Relaxed surfaces of Ba3Ca4ClBrH12 (I4mm)

Miller indices refer to the conventional cell with roughly a = 4.0 Å, c = 43.9 Å. A slab's termination, or an adsorbate's site, needn't be the most stable one. Unless it was free, the lattice is the bulk crystal's, which may come from another functional.

A (001) slab (3 Ba, 1 Br, 4 Ca, 1 Cl and 12 H atoms), relaxed in r2SCAN with the first 12 atoms held:
21
Lattice="4.0873 0 0 0 4.0873 0 0 0 35.6691" pbc="T T F"
Ca 0 0 12.311
H 2.044 0 13.615
H 0 2.044 13.615
Ca 2.044 2.044 14.952
H 2.044 0 16.283
H 0 2.044 16.283
Ba 0 0 17.975
H 2.044 0 19.633
H 0 2.044 19.633
Ca 2.044 2.044 21
H 2.044 0 22.301
H 0 2.044 22.301
Br 0 0 7.854
Ba 2.044 2.044 9.347
H 2.044 0 10.981
H 0 2.044 10.981
Ca 0 0 23.626
H 2.044 0 24.95
H 0 2.044 24.95
Ba 2.044 2.044 26.582
Cl 0 0 27.799
